Relaxed surfaces of Au2In3 (P63/mmc)

Miller indices refer to the conventional cell with roughly a = 4.5 Å, c = 13.4 Å. A slab's termination, or an adsorbate's site, needn't be the most stable one. Unless it was free, the lattice is the bulk crystal's, which may come from another functional.

A (0001) slab (4 Au and 6 In atoms), relaxed in r2SCAN:
10
Lattice="4.4623 0 0 -2.2311 3.8644 0 0 0 25.925" pbc="T T F"
In 2.231 1.288 7.297
Au 0 2.576 8.208
In 0 0 9.656
Au 0 2.576 11.029
In 2.231 1.288 12.018
In 0 2.576 13.907
Au 2.231 1.288 14.896
In 0 0 16.269
Au 2.231 1.288 17.717
In 0 2.576 18.628

A (10-10) slab (12 Au and 18 In atoms), relaxed in r2SCAN:
30
Lattice="4.4623 0 0 0 13.4345 0 0 0 25.9333" pbc="T T F"
In 0 3.359 7.641
In 2.231 7.649 8.325
In 2.231 12.503 8.325
Au 2.231 1.912 8.537
Au 2.231 4.805 8.537
Au 0 8.691 9.666
Au 0 11.461 9.666
In 0 0.877 9.78
In 0 5.84 9.78
In 2.231 10.076 10.956
In 2.231 3.359 11.143
In 0 7.65 12.274
In 0 12.501 12.274
Au 0 1.939 12.395
Au 0 4.778 12.395
Au 2.231 8.656 13.538
Au 2.231 11.496 13.538
In 2.231 0.933 13.66
In 2.231 5.784 13.66
In 0 10.076 14.791
In 0 3.359 14.978
In 2.231 7.594 16.153
In 2.231 12.558 16.153
Au 2.231 1.973 16.267
Au 2.231 4.744 16.267
Au 0 8.63 17.396
Au 0 11.522 17.396
In 0 0.931 17.608
In 0 5.786 17.608
In 2.231 10.076 18.292

A (20-21) slab (24 Au and 36 In atoms), relaxed in r2SCAN with the first 25 atoms held:
60
Lattice="4.4623 0 0 2.2311 27.1454 0 0 0 27.209" pbc="T T F"
Au 4.462 24.295 11.314
In 4.462 6.831 11.405
In 2.231 16.072 11.433
In 2.231 -0.002 11.724
In 4.462 11.649 12.098
In 2.231 4.817 12.417
In 2.231 22.721 12.389
Au 4.462 14.498 12.508
Au 2.231 7.666 12.826
Au 4.462 17.279 12.908
Au 2.231 10.447 13.226
In 4.462 2.224 13.345
In 4.462 20.128 13.317
In 2.231 13.296 13.636
In 4.462 24.946 14.01
In 4.462 8.873 14.301
In 2.231 18.114 14.329
Au 2.231 0.65 14.42
Au 2.231 20.963 14.739
Au 2.231 3.432 14.82
Au 2.231 23.745 15.139
In 2.231 6.28 15.23
In 4.462 15.522 15.258
In 2.231 26.594 15.549
In 2.231 11.099 15.923
In 2.228 7.675 7.407
Au 2.227 4.674 7.482
In 4.459 16.594 8.009
In 2.228 12.217 8.121
In 4.459 5.466 8.667
Au 2.228 15.024 8.688
Au 4.458 8.266 9.024
Au 2.229 17.914 9.116
Au 4.46 11.017 9.356
In 2.23 20.768 9.37
In 2.23 2.777 9.631
In 4.459 13.813 9.789
In 2.23 25.498 10.061
In 2.228 9.485 10.481
In 4.46 18.738 10.513
Au 4.461 1.164 10.564
Au 4.461 21.549 10.91
Au 4.462 3.976 11.038
In 4.463 22.192 16.143
Au 2.23 13.929 16.355
In 4.461 4.136 16.486
Au 4.462 6.993 16.672
Au 2.232 16.682 16.744
Au 4.463 9.903 17.037
In 2.232 19.495 17.134
In 2.233 1.671 17.152
In 4.463 12.735 17.581
In 2.232 8.338 17.77
In 2.232 24.515 17.844
Au 4.464 0.262 18.214
In 4.463 17.495 18.272
Au 4.463 20.396 18.48
Au 4.463 23.314 18.888
In 4.464 26.184 19.432
In 2.232 21.725 19.553

A (10-11) slab (12 Au and 18 In atoms), relaxed in r2SCAN with the first 13 atoms held:
30
Lattice="4.4623 0 0 2.2311 13.9792 0 0 0 25.7121" pbc="T T F"
In 2.231 2.159 10.884
In 2.231 11.666 10.938
Au 4.462 7.621 11.114
Au 4.462 0.453 11.733
Au 4.462 10.321 11.891
Au 4.462 3.154 12.51
In 2.231 8.615 12.741
In 4.462 13.087 12.687
In 4.462 5.92 13.306
In 2.231 3.786 14.033
In 4.462 1.091 14.598
In 4.462 10.598 14.652
Au 2.231 6.552 14.828
In 4.451 12.643 7.115
In 4.459 3.134 7.604
Au 2.225 1.45 8.067
Au 2.217 11.282 8.183
Au 2.231 4.332 8.84
In 4.456 0.103 8.944
In 4.452 9.716 9.043
In 2.232 7.184 9.329
In 4.462 4.961 10.347
Au 4.466 13.331 15.482
Au 2.232 9.281 15.644
Au 2.237 2.039 16.208
In 4.463 7.554 16.361
In 2.236 11.982 16.563
In 2.237 4.762 16.959
In 4.468 2.409 17.894
Au 4.467 5.369 18.247
